Relaxed structures: AuBa on amorphous Al2O3

The learned potential PET-MAD made the oxide and the electrode by melting and quenching. DFT then relaxed the atoms toward forces of 0.1 eV/Å.

A periodic stack of oxide and electrode (Al58Au15Ba15O87), relaxed in r2SCAN:
175
Lattice="10.5 0 0 0 10.5 0 0 0 27.3816" pbc="T T T"
Al 2.358 6.155 0.047
O 0.716 6.672 0.313
O 8.823 2.31 0.401
Al 1.488 2.948 0.461
O 6.335 6.597 0.531
O 8.757 8.266 0.5
O 8.962 5.76 0.599
Al 8.31 10.039 0.616
Al 4.644 1.178 0.69
O 3.247 2.321 0.66
O 0.154 3.93 1.175
O 0.875 1.28 1.283
Al 5.006 5.695 1.277
O 2.368 9.196 1.442
Al 7.411 7.606 1.466
O 3.375 6.253 1.594
O 6.808 9.216 1.64
Al 10.372 5.595 1.756
O 8.423 0.464 2.179
O 5.599 1.182 2.184
Al 8.921 2.174 2.174
O 7.612 3.25 2.731
O 5.658 4.906 2.669
Al 0.786 0.964 2.999
O 0.988 6.221 2.989
Al 6.751 10.377 2.958
O 7.283 6.892 3.088
Al 2.087 9.336 3.092
Al 2.69 6.409 3.203
Al 7.534 5.015 3.257
O 9.293 5.33 3.314
Al 6.175 2.388 3.368
O 10.187 2.239 3.506
O 0.318 9.763 3.452
O 2.421 0.538 3.656
O 2.691 7.987 4.031
O 3.189 5.046 4.188
O 5.884 9.263 4.233
O 6.962 1.108 4.339
Al 5.014 4.835 4.349
O 4.944 3.037 4.42
Al 10.458 6.049 4.465
Al 6.463 7.587 4.482
O 6.898 4.714 4.906
O 5.093 6.553 4.95
Al 10.369 9.335 5.144
Al 10.431 2.932 5.185
O 0.289 7.58 5.35
O 0.631 4.631 5.372
Al 2.343 0.75 5.454
O 1.312 2.072 5.746
Al 2.415 4.74 5.789
Al 2.167 8.077 5.808
Al 5.113 9.921 5.766
O 4.065 0.886 5.949
O 8.828 2.683 5.935
O 1.487 9.739 5.918
O 8.962 10.097 5.926
Al 7.654 1.161 5.996
O 7.332 7.587 6.009
Al 4.727 2.56 6.135
Al 7.543 3.896 6.333
O 3.972 8.669 6.326
O 2.667 6.444 6.483
Al 4.4 6.964 6.537
O 3.676 3.868 6.638
O 6.431 2.509 6.688
O 6.559 10.262 6.771
Al 7.882 9.049 6.911
O 7.724 5.021 7.636
Al 7.092 6.644 7.625
O 5.355 6.611 7.902
O 7.88 8.07 8.37
Ba 3.23 5.443 9.585
Ba 5.518 9.501 9.826
Ba 7.351 3.535 9.95
Ba 0.991 1.254 10.139
Ba 9.477 7.693 10.428
Au 2.248 8.674 10.629
Au 4.154 2.164 10.833
Au 0.066 4.521 11.013
Au 8.4 0.357 11.155
Au 6.291 6.693 11.329
Au 4.907 4.443 12.258
Au 2.883 0.246 12.648
Au 9.15 2.691 12.666
Ba 3.607 7.487 13.321
Ba 6.104 1.466 13.436
Ba 1.593 3.551 13.802
Ba 9.985 10.176 14.077
Ba 7.5 5.673 14.275
Au 4.568 4.231 15.038
Au 5.736 8.447 15.621
Au 8.548 2.81 15.725
Au 1.007 7.735 15.82
Ba 3.202 0.109 16.031
Au 7.223 0.215 16.141
Au 0.453 1.594 16.612
Au 2.623 3.338 16.962
Ba 3.634 6.438 17.331
Ba 5.916 2.813 17.894
Ba 9.509 9.522 18.072
Ba 10.188 4.628 18.156
O 2.084 6.437 19.645
O 4.868 5.372 19.692
O 9.794 7.605 19.928
O 6.019 1.808 20.315
O 8.03 4.972 20.359
Al 6.411 5.587 20.501
Al 3.457 5.912 20.614
O 6.731 7.361 20.625
Al 0.731 6.907 20.676
O 8.042 9.716 20.865
Al 8.425 7.996 20.984
Al 6.857 0.45 21.177
O 0.187 5.238 21.353
O 4.022 7.323 21.618
Al 5.561 8.153 21.734
Al 5.879 2.813 21.775
Al 8.979 5.156 21.834
O 5.421 9.931 21.877
O 5.966 4.64 22.125
O 2.741 5.214 22.089
O 1.227 7.738 22.152
O 7.212 1.713 22.44
O 8.986 6.997 22.459
O 4.523 2.112 22.791
Al 1.176 4.804 22.794
O 8.987 3.893 23.008
Al 2.726 6.945 22.993
Al 4.4 0.256 23.069
O 6.317 7.448 23.165
Al 5.728 5.755 23.541
O 2.663 0.603 23.561
Al 2.895 2.407 23.635
Al 8.256 2.459 23.633
O 1.331 3.219 23.614
Al 10.405 7.453 23.617
O 1.142 6.157 23.971
O 3.115 8.497 24.064
O 4.116 6.164 24.156
O 0.177 9.259 24.166
O 9.56 1.448 24.38
Al 1.884 9.73 24.418
O 5.231 0.377 24.633
Al 7.382 7.683 24.65
O 7.733 9.481 24.771
Al 5.37 2.118 24.934
O 7.091 2.476 24.973
Al 0.167 2.804 24.968
O 6.806 5.878 24.971
Al 9.326 10.215 24.956
O 3.794 2.959 25.056
O 9.199 7.283 25.191
Al 4.208 7.58 25.167
O 5.779 8.209 25.628
O 9.861 4.08 25.734
Al 6.111 9.924 25.871
O 1.946 9.963 26.204
O 1.087 2.052 26.281
Al 6.498 5.379 26.591
O 3.247 7.5 26.641
O 9.718 10.315 26.719
O 5.406 2.254 26.821
Al 7.279 2.254 26.805
Al 3.84 3.485 26.767
O 7.158 0.418 26.92
Al 9.657 7.067 26.905
Al 0.775 0.495 27.078
O 7.379 4.021 27.079
O 2.325 4.427 27.067
O 4.842 4.895 27.077
O 4.576 10.134 27.198
Al 9.176 4.049 27.302
Al 3.112 9.166 27.312

A periodic stack of oxide and electrode (Al58Au15Ba15O87), relaxed in r2SCAN:
175
Lattice="10.5 0 0 0 10.5 0 0 0 27.5286" pbc="T T T"
O 7.359 2.869 0.39
O 2.626 2.365 0.484
O 2.425 10.373 0.46
Al 8.516 1.617 0.843
O 6.578 7.751 0.754
Al 2.304 8.392 0.788
O 4.141 8.438 1.024
Al 0.282 10.409 1.086
O 0.361 3.526 1.287
O 5.346 4.033 1.28
Al 7.148 4.56 1.366
Al 1.542 5.005 1.382
O 2.326 6.732 1.594
Al 2.668 1.203 1.775
O 0.808 8.781 1.798
O 9.194 0.698 2.205
O 0.075 5.702 2.227
Al 7.673 7.609 2.287
O 1.172 0.823 2.543
O 8.148 3.814 2.637
Al 9.873 4.133 2.612
O 7.017 5.925 2.581
Al 4.333 3.657 2.69
O 2.841 4.59 2.656
Al 0.185 7.386 2.739
Al 4.813 8.484 2.684
O 3.95 1.863 2.906
Al 2.854 6.287 3.205
O 6.501 8.749 3.224
Al 10.268 1.229 3.518
O 9.096 7.753 3.479
O 4.373 7.023 3.699
O 3.939 9.697 3.742
O 10.226 2.958 3.923
O 5.389 4.141 4.055
Al 7.237 4.824 4.058
O 1.463 6.947 4.075
Al 4.4 0.858 4.309
O 9.252 5.354 4.732
O 6.159 0.712 4.784
Al 6.638 9.46 4.866
O 10.029 0.427 5.087
O 7.017 6.368 5.129
Al 8.706 7.062 5.094
O 7.667 3.428 5.264
O 2.844 3.551 5.263
Al 9.417 3.742 5.32
Al 5.336 6.834 5.28
Al 4.444 4.069 5.609
Al 3.62 9.23 5.58
O 5.299 8.575 5.749
O 8.062 8.902 5.709
O 3.614 0.495 5.889
Al 6.77 2.054 5.92
Al 1.298 6.92 5.851
O 10.199 7.691 6.008
Al 9.742 9.396 6.042
O 4.555 5.673 6.285
O 2.519 8.133 6.317
O 5.181 2.659 6.454
O 10.418 2.951 6.558
Al 1.694 3.648 6.584
Al 9.697 1.318 6.72
O 1.443 5.417 6.747
O 7.969 1.334 6.926
Al 3.924 1.621 7.373
O 10.117 10.3 7.523
O 2.448 2.536 7.722
Ba 3.258 6.536 8.549
Ba 7.561 9.929 8.889
Ba 1.444 0.319 9.504
Au 4.721 0.698 9.508
Au 6.092 7.094 10.179
Au 9.181 1.492 11.006
Au 1.356 7.867 10.989
Ba 5.653 3.904 11.25
Au 6.506 0.769 11.757
Au 3.624 1.338 12.005
Au 2.894 5.712 12.054
Ba 4.346 8.65 12.435
Ba 0.962 3.155 12.99
Ba 9.709 9.704 13.258
Au 8.047 2.587 13.373
Au 2.217 0.306 14.287
Au 6.751 8.78 14.771
Ba 8.009 5.758 14.893
Ba 5.298 1.308 14.971
Ba 3.097 5.833 15.53
Au 2.477 2.617 15.979
Au 7.882 2.926 16.137
Au 9.375 8.331 16.187
Au 9.173 0.571 16.454
Au 0.478 6.561 17.544
Ba 1.572 9.81 17.475
Ba 0.095 3.395 18
Ba 6.937 9.188 18.203
Ba 6.087 3.58 18.804
Al 3.278 0.812 20.107
O 4.841 1.863 20.242
O 1.796 10.294 20.188
O 7.179 0.291 20.298
O 8.127 8.384 20.511
O 0.1 3.646 20.758
Al 9.039 2.717 20.871
O 9.771 1.006 20.96
Ba 0.617 6.716 21.066
Al 8.57 10.087 21.119
Al 5.806 0.734 21.207
O 4.919 4.373 21.15
O 4.448 10.072 21.181
O 2.661 2.202 21.29
Al 0.685 0.061 21.477
O 5.522 7.352 21.521
Al 7.346 7.43 21.685
Al 4.333 2.824 21.754
Al 1.475 3.413 21.773
Al 5.576 5.641 22.045
O 7.364 5.635 21.972
O 10.115 9.179 21.952
O 2.257 4.965 22.1
Al 4.373 8.606 22.133
O 2.699 8.218 22.515
O 5.616 1.767 22.666
O 8.421 2.923 22.773
O 8.109 10.477 22.836
Al 8.333 4.682 23.147
O 1.33 0.272 23.172
O 7.857 7.888 23.293
O 9.913 5.379 23.386
O 0.923 3.047 23.454
O 3.913 3.294 23.504
Al 3.297 4.93 23.502
Al 9.178 9.105 23.573
O 4.918 5.72 23.713
O 5.324 9.012 23.658
Al 1.764 9.083 23.729
Al 8.08 1.469 23.771
Al 0.811 1.534 24.325
Al 5.148 2.325 24.392
Al 0.574 4.54 24.363
O 0.211 8.502 24.399
O 7.541 4.867 24.743
O 2.125 5.416 24.74
Al 6.826 8.478 24.651
O 9.605 1.13 24.753
Al 4.324 9.809 24.864
O 6.732 1.469 25.005
O 4.109 1.03 25.119
O 2.759 9.268 25.113
O 8.271 9.415 25.204
Al 5.806 5.49 25.332
O 1.643 1.866 25.826
O 5.337 3.73 25.784
O 6.59 7.129 25.79
O 10.236 4.008 25.872
Al 8.817 5.078 26.002
Al 0.16 8.025 26.126
O 5.529 9.4 26.15
Al 9.216 0.141 26.232
O 9.411 6.776 26.185
Al 2.608 6.018 26.366
O 4.351 6.372 26.428
Al 6.289 0.497 26.492
Al 3.098 1.202 26.698
O 1.722 7.517 26.79
O 10.351 9.529 27
Al 0.913 2.967 27.182
O 1.923 4.691 27.241
Al 5.258 7.793 27.155
O 7.799 0.357 27.329
O 5.021 1.374 27.388
Al 5.643 3.019 27.392
O 7.756 5.342 27.418
Al 8.086 7.168 27.422
O 10.106 1.447 27.483

A periodic stack of oxide and electrode (Al58Au15Ba15O87), relaxed in r2SCAN:
175
Lattice="10.5 0 0 0 10.5 0 0 0 26.7208" pbc="T T T"
O 8.719 8.509 0.22
O 6.612 0.223 0.403
O 1.147 1.193 0.52
O 8.694 2.242 0.686
O 6.12 7.564 0.656
Al 6.933 6.028 0.766
Al 7.058 9.019 0.844
Al 9.859 7.304 0.895
Al 2.806 1.427 1.254
Al 10.229 1.832 1.358
O 5.433 5.113 1.438
Al 3.933 6.22 1.358
Al 2.383 8.841 1.569
Al 7.551 1.057 1.813
O 8.457 6.435 1.782
O 0.89 7.8 1.841
O 3.494 2.822 2.089
O 6.416 2.283 2.319
O 2.698 10.479 2.341
Al 5.225 3.498 2.351
O 2.684 5.338 2.427
O 3.614 7.763 2.38
O 7.281 9.7 2.505
O 9.322 0.787 2.561
O 0.502 2.698 2.755
Al 1.51 6.526 3.039
O 0.017 5.653 3.29
Al 8.808 6.093 3.449
Al 2.845 3.714 3.496
Al 10.38 1.229 3.868
O 4.584 4.152 3.925
Al 10.426 3.957 4.014
Al 2.693 0.292 4.084
Al 7.225 9.01 4.092
Al 3.964 7.799 4.212
O 8.603 4.52 4.295
O 8.464 7.569 4.392
O 5.823 7.959 4.396
O 3.099 1.938 4.53
O 2.09 7.353 4.5
O 0.978 0.049 4.662
O 1.608 4.245 4.73
O 3.696 9.534 4.784
O 10.124 2.456 5.052
O 7.178 10.291 5.412
Al 4.849 4.76 5.536
O 4.266 6.487 5.582
O 5.79 2.461 5.876
Al 4.094 2.157 5.996
Al 8.022 4.484 6.008
Al 5.891 7.172 6.047
O 6.44 5.352 6.075
Al 8.929 7.306 6.128
Al 1.571 7.398 6.207
O 10.419 8.205 6.281
Al 0.612 9.865 6.324
Al 7.111 1.491 6.414
O 3.629 3.846 6.542
Al 1.894 4.368 6.491
Al 3.738 9.663 6.573
O 9.134 5.67 6.683
Al 10.062 2.293 6.794
O 8.314 2.84 6.782
O 7.428 7.892 6.817
O 2.135 8.996 6.869
O 3.684 0.823 7.038
O 5.121 8.687 7.02
Al 6.72 9.495 7.006
O 1.765 5.978 7.165
O 10.417 0.632 7.296
O 0.828 3.325 7.421
O 7.076 0.448 7.859
Ba 2.18 1.519 9.139
Ba 3.926 6.122 9.242
Ba 10.146 5.319 9.255
Ba 8.9 10.406 9.687
Au 6.699 7.449 10.573
Au 1.568 8.09 10.683
Au 2.303 4.08 10.966
Au 0.007 2.485 11.432
Au 9.291 7.635 11.54
Ba 4.538 9.397 11.756
Au 7.81 9.946 12.677
Ba 7.455 2.733 12.78
Ba 0.641 9.899 13.249
Ba 0.753 5.778 13.395
Ba 3.282 2.642 13.82
Ba 6.796 6.981 13.879
Au 10.33 2.574 14.323
Au 5.611 10.426 14.443
Au 3.901 8.186 15.154
Au 8.165 4.447 15.539
Au 9.416 7.112 15.723
Au 6.019 2.649 15.783
Au 2.972 5.541 15.762
Ba 8.584 0.251 16.03
Au 1.582 0.781 16.086
Au 3.447 3.032 17.095
Ba 0.259 3.446 17.429
Ba 1.442 8.099 17.416
Ba 4.696 10.485 17.385
Ba 5.493 5.547 17.823
O 9.188 1.458 18.614
Al 8.585 10.276 19.315
Al 3.305 2.397 19.458
O 2.709 9.593 19.565
O 10.418 9.58 19.677
Al 8.39 2.403 19.848
O 3.495 6.732 19.829
O 7.147 3.724 19.941
O 6.975 6.356 19.87
O 4.975 1.577 19.99
O 1.614 1.889 20.127
O 5.419 9.043 20.137
Al 1.367 0.019 20.242
O 4.029 3.931 20.245
O 9.782 6.378 20.271
O 9.61 3.597 20.417
Al 3.7 8.398 20.383
O 7.611 0.944 20.505
Al 8.279 5.275 20.456
Al 5.606 3.152 20.633
Al 6.771 7.913 20.6
Al 5.979 0.233 20.684
Al 9.875 8.141 20.656
O 8.261 8.819 20.697
Al 3.144 5.37 20.901
Al 0.727 3.192 21.083
O 1.425 4.863 21.233
Al 10.476 5.92 22.036
O 1.257 10.216 21.98
O 0.421 7.693 22.073
O 3.381 8.175 22.11
O 8.473 5.611 22.222
O 6.3 7.645 22.32
O 5.705 0.156 22.386
O 3.326 1.554 22.399
O 5.763 3.087 22.366
O 4.012 5.551 22.46
O 0.678 2.546 22.709
Al 1.767 8.623 22.902
Al 4.676 7.151 23.046
Al 1.859 1.013 23.067
Al 4.85 1.648 23.187
Al 7.418 6.574 23.296
Al 5.071 4.396 23.39
O 0.19 5.27 23.724
O 5.985 5.771 23.946
Al 5.878 9.695 23.896
Al 0.538 3.505 24.227
O 2.3 9.852 24.196
O 4.246 3.178 24.302
O 2.081 7.335 24.326
O 4.712 8.355 24.404
O 8.674 7.058 24.469
O 7.422 9.398 24.515
O 5.147 0.621 24.656
O 1.623 1.714 24.787
O 9.519 3.645 25.141
Al 8.881 8.804 25.141
Al 9.406 5.534 25.152
Al 3.142 8.452 25.248
O 10.321 9.758 25.186
O 1.899 4.216 25.347
Al 2.975 2.781 25.373
Al 1.753 6.03 25.517
Al 1.286 0.041 25.648
O 6.539 2.752 25.791
Al 5.626 1.361 26.148
Al 8.084 3.33 26.154
O 7.927 5.133 26.308
O 0.103 6.291 26.314
O 3.829 1.732 26.572
O 3.111 6.673 26.558
O 2.467 9.388 26.628

A periodic stack of oxide and electrode (Al58Au15Ba15O87), relaxed in r2SCAN:
175
Lattice="10.5 0 0 0 10.5 0 0 0 26.5063" pbc="T T T"
Al 4.141 1.915 0.05
O 8.541 5.222 0.328
Al 4.357 5.046 0.638
O 7.456 2.709 0.737
Al 7.248 6.416 0.724
O 3.356 8.258 0.837
O 4.797 3.353 1.019
O 2.641 5.207 0.974
O 5.445 6.347 0.977
Al 1.582 7.46 1.243
O 4.117 0.714 1.364
Al 0.303 2.007 1.388
O 0.29 6.162 1.429
O 6.391 8.776 1.534
Al 2.551 10.195 1.501
Al 7.924 0.951 1.611
O 1.019 3.466 1.93
Al 6.276 3.093 2.014
Al 4.837 7.91 1.983
O 1.133 9.093 1.964
O 1.618 1.08 2.163
O 8.727 9.897 2.176
O 7.891 6.795 2.281
O 9.33 1.866 2.351
Al 1.432 5.147 2.506
O 6.453 1.379 2.641
Al 7.776 8.525 2.792
O 2.241 6.838 2.913
Al 4.838 0.627 3.028
O 6.432 4.408 3.059
O 4.299 9.399 3.086
Al 10.252 9.403 3.068
Al 2.171 2.535 3.171
O 2.685 4.217 3.549
Al 9.083 6.295 3.547
O 5.193 7.145 3.603
O 9.475 7.983 3.64
O 3.734 1.814 3.819
Al 9.741 1.739 4.029
O 10.487 5.29 3.999
Al 6.123 5.679 4.195
O 9.928 0.027 4.439
O 0.879 2.26 4.422
O 7.04 8.882 4.381
Al 2.5 7.311 4.556
Al 5.223 8.81 4.598
O 7.766 6.234 4.838
O 5.368 0.302 4.953
O 8.392 2.216 5.091
Al 3.397 4.495 5.119
O 1.245 8.452 5.14
O 4.973 5.12 5.415
O 3.703 8.371 5.549
Al 6.813 1.239 5.611
Al 4.081 1.647 5.612
O 2.267 5.824 5.589
Al 0.546 5.163 5.683
Al 7.543 7.809 5.848
Al 1.38 2.111 6.14
O 2.961 3.064 6.082
Al 9.331 10.364 6.12
O 2.634 0.643 6.179
Al 2.384 9.419 6.211
O 5.639 2.31 6.4
O 9.18 8.648 6.448
O 0.225 3.621 6.531
Al 0.275 7.942 6.622
O 7.775 0.361 6.741
Al 9.213 2.614 6.689
O 10.364 1.19 6.803
O 10.417 6.285 6.843
O 1.471 8.83 7.594
O 8.028 3.329 7.695
Ba 4.532 6.59 7.708
Al 6.237 3.464 7.756
Ba 9.587 5.161 9.015
Ba 7.244 9.937 9.258
Ba 1.783 9.509 10.073
Au 4.894 8.01 10.634
Au 7.788 7.147 10.822
Au 2.466 6.473 11.048
Ba 5.646 4.872 11.51
Au 4.441 0.091 11.772
Au 6.772 1.638 11.765
Au 9.559 9.113 11.837
Ba 10.227 6.08 13.105
Ba 9.647 1.666 13.264
Ba 6.899 9.168 13.627
Au 2.998 5.408 13.653
Ba 3.015 8.601 13.957
Ba 4.428 2.41 14.127
Au 7.593 4.292 14.44
Au 5.643 6.269 14.676
Au 1.455 3.443 14.797
Au 10.277 8.861 14.842
Au 8.585 0.235 16.088
Au 4.63 0.12 16.32
Au 9.679 3.522 16.28
Au 4.771 7.85 16.776
Ba 2.026 5.918 17.018
Ba 1.296 0.919 17.11
Ba 8.118 7.147 17.147
Ba 6.774 2.827 17.315
O 10.293 6.02 18.432
Al 9.514 4.408 18.55
O 7.819 4.968 18.863
O 0.066 0.469 19.411
Ba 5.196 9.67 19.411
O 2.774 0.283 19.922
O 7.697 1.961 19.852
O 10.217 3.34 19.947
O 8.946 8.069 19.949
Al 10.296 6.904 19.97
Al 9.463 1.671 20.071
O 1.24 8.143 20.209
Al 1.206 9.938 20.263
O 4.731 2.433 20.515
Al 7.399 5.526 20.464
O 1.154 5.74 20.672
O 6.432 7.074 20.846
Al 6.475 2.609 20.913
Al 3.21 1.609 20.97
Al 0.847 4.078 21.148
O 6.214 4.356 21.072
O 2.446 3.222 21.203
O 9.056 5.821 21.159
Al 7.872 8.141 21.328
Al 4.21 4.087 21.354
Al 2.154 7.015 21.412
O 3.715 5.814 21.494
O 7.129 9.701 21.526
O 3.671 8.29 21.698
O 9.428 1.096 21.754
Al 4.986 6.998 21.929
O 1.353 10.181 22.054
Al 7.834 0.51 22.395
O 6.562 1.751 22.5
O 3.802 0.797 22.551
O 0.072 4.375 22.736
Al 3.014 9.673 22.662
Al 9.798 6.151 22.819
O 0.873 7.202 22.907
O 8.319 7.469 22.925
Al 10.491 0.413 23.075
O 4.615 3.607 23.062
Al 5.01 1.872 23.437
O 5.684 6.459 23.477
O 8.732 0.234 23.89
O 0.689 1.877 23.938
Al 10.378 3.456 24.203
Al 5.13 4.888 24.197
O 2.865 8.699 24.167
Al 7.492 6.618 24.296
Al 1.12 8.231 24.391
O 9.24 5.893 24.522
O 0.576 9.923 24.477
O 8.814 2.856 24.895
O 5.068 1.758 25.124
O 6.681 4.862 25.061
Al 1.327 0.922 25.377
Al 8.815 1.09 25.394
O 3.85 4.832 25.404
O 5.289 9.331 25.438
O 0.621 4.424 25.53
Al 3.649 9.085 25.714
O 7.423 7.575 25.845
O 0.894 7.357 25.91
Al 7.831 3.861 25.964
O 2.451 2.402 26.057
Al 2.254 4.171 26.063
Al 10.182 5.895 26.193
O 2.471 10.342 26.199
Al 6.733 9.194 26.318
O 10.345 1.247 26.388
O 7.7 0.214 26.453

A periodic stack of oxide and electrode (Al58Au15Ba15O87), relaxed in r2SCAN:
175
Lattice="10.5 0 0 0 10.5 0 0 0 25.889" pbc="T T T"
O 7.285 8.307 0.204
Al 9.636 3.222 0.403
O 1.641 5.805 0.56
Al 10.495 6.238 0.716
O 6.687 5.57 0.758
O 0.917 3.1 1.071
O 8.819 1.8 1.228
O 3.855 4.497 1.246
O 4.025 1.642 1.254
O 9.566 4.814 1.343
O 6.28 3.112 1.405
O 6.418 0.127 1.528
O 2.212 9.508 1.459
Al 9.685 0.253 1.6
Al 4.629 10.347 1.579
Al 7.156 1.665 1.821
O 10.498 7.583 1.941
Al 6.974 8.919 1.86
Al 4.621 3.092 2.049
Al 2.54 5.431 1.991
O 5.192 8.572 2.042
O 0.587 0.931 2.338
O 8.697 9.511 2.434
Al 6.676 5.799 2.524
Al 1.54 8.241 2.47
O 2.797 7.06 2.714
O 7.487 7.368 2.747
Al 1.065 2.758 2.816
Al 2.124 0.253 2.986
Al 9.258 4.589 3.071
Al 9.151 7.793 3.188
O 3.899 0.006 3.252
Al 4.43 7.552 3.261
O 1.826 4.512 3.353
O 7.55 4.497 3.364
O 5.178 5.96 3.429
O 7.187 1.776 3.543
O 10.043 3.15 3.701
O 2.176 1.85 3.848
O 5 3.319 3.756
O 9.618 6.081 3.796
O 1.287 9.357 3.847
Al 6.79 3.318 4.492
O 4.416 8.441 4.781
Al 4.526 4.646 4.887
O 9.558 8.187 4.921
Al 4.533 10.222 4.906
O 9.375 0.443 5.021
Al 7.599 0.825 4.965
Al 9.771 2.23 5.204
Al 1.963 5.002 5.176
Al 0.076 9.584 5.164
O 3.412 6.031 5.329
O 6.162 0.042 5.385
Al 9.671 6.465 5.511
Al 2.368 2.036 5.603
O 8.065 2.498 5.665
O 3.063 3.658 5.692
O 6.056 4.398 5.757
O 3.273 0.508 5.977
O 0.633 5.666 6.045
O 0.691 2.246 6.184
Al 4.156 7.406 6.196
O 8.415 5.946 6.554
O 0.841 9.725 6.679
Al 6.757 5.535 6.999
O 5.583 6.826 6.959
O 3.347 8.408 7.337
Al 2.483 9.929 7.332
Ba 9.928 0.752 8.26
Ba 9.991 5.235 8.627
Au 6.901 4.852 9.421
Ba 5.029 7.747 9.392
Ba 4.579 2.491 9.479
Au 2.239 0.359 9.635
Au 8.16 2.62 10.458
Au 8 7.1 11.049
Ba 0.804 8.498 11.444
Au 3.841 10.063 11.667
Au 10.158 5.459 11.93
Ba 7.171 10.414 12.086
Ba 0.638 2.158 12.227
Au 3.931 2.327 12.733
Au 5.344 7.764 12.711
Ba 6.666 4.309 12.93
Ba 2.636 5.458 13.423
Au 9.955 10.031 13.892
Au 9.768 4.181 14.394
Ba 8.399 7.215 14.508
Au 5.815 1.778 14.74
Ba 3.746 9.812 14.848
Au 1.051 8.044 14.975
Au 5.199 6.484 15.195
Au 1.454 2.39 15.504
Ba 8.681 1.564 16
Au 2.763 6.672 16.588
Ba 4.23 3.733 16.957
Ba 0 4.75 17.54
Ba 1.031 9.41 18.221
Al 7.382 3.696 18.519
Al 2.655 5.983 18.928
O 2.464 4.185 18.971
O 3.514 8.671 18.966
O 5.97 4.468 19.198
O 6.631 9.917 19.326
O 7.839 2.24 19.502
O 6.214 7.445 19.497
O 9.34 8.316 19.539
Al 5.138 8.942 19.481
O 10.482 3.262 19.796
O 1.481 7.121 19.817
Al 7.664 8.493 19.907
O 0.137 0.679 20.057
Al 5.563 5.883 20.073
Al 6.822 0.964 20.242
Al 1.678 3.293 20.226
O 9.518 5.667 20.318
O 3.797 6.148 20.383
Al 9.393 1.871 20.464
Al 10.31 7.177 20.486
Al 2.999 8.093 20.65
O 5.29 1.42 20.861
O 2.348 1.872 21.13
O 8.254 0.498 21.2
O 4.581 9.081 21.167
O 1.906 9.39 21.227
Al 1.209 0.473 21.38
Al 10.154 4.464 21.394
O 1.49 4.544 21.531
O 7.442 8.41 21.674
Al 3.998 2.04 21.82
O 6.009 5.811 21.835
O 9.635 2.824 22
O 4.211 3.807 22.09
Al 2.951 5.386 22.067
O 2.69 7.302 22.293
O 10.458 7.494 22.277
Al 6.389 7.364 22.631
Al 8.129 9.937 22.618
Al 4.89 9.883 22.716
Al 5.787 4.292 22.795
Al 1.29 8.61 22.763
O 7.117 3.113 22.873
O 9.444 5.095 23.039
O 0.524 10.402 22.957
O 6.481 10.472 23.111
O 4.019 0.905 23.25
Al 8.917 3.425 23.507
Al 9.195 6.831 23.503
O 5.031 8.206 23.459
O 8.845 8.764 23.709
O 8.633 0.976 23.847
Al 6.965 1.537 23.752
O 3.078 5.554 23.839
O 7.306 6.679 23.971
Al 3.52 7.317 24.04
Al 10.321 0.69 24.414
O 2.188 8.56 24.395
O 5.493 4.539 24.538
O 10.462 2.628 24.69
O 3.205 3.038 24.985
O 5.959 2.022 25.06
O 1.558 0.782 25.223
Al 4.269 1.507 25.154
O 8.268 3.647 25.195
Al 3.847 4.868 25.28
O 9.735 7.034 25.253
Al 8.887 8.624 25.417
Al 1.618 2.523 25.46
O 4.49 6.734 25.485
Al 6.296 6.878 25.491
Al 2.43 9.811 25.62
Al 6.618 3.895 25.748
O 4.136 10.236 25.667
O 9.84 10.054 25.857
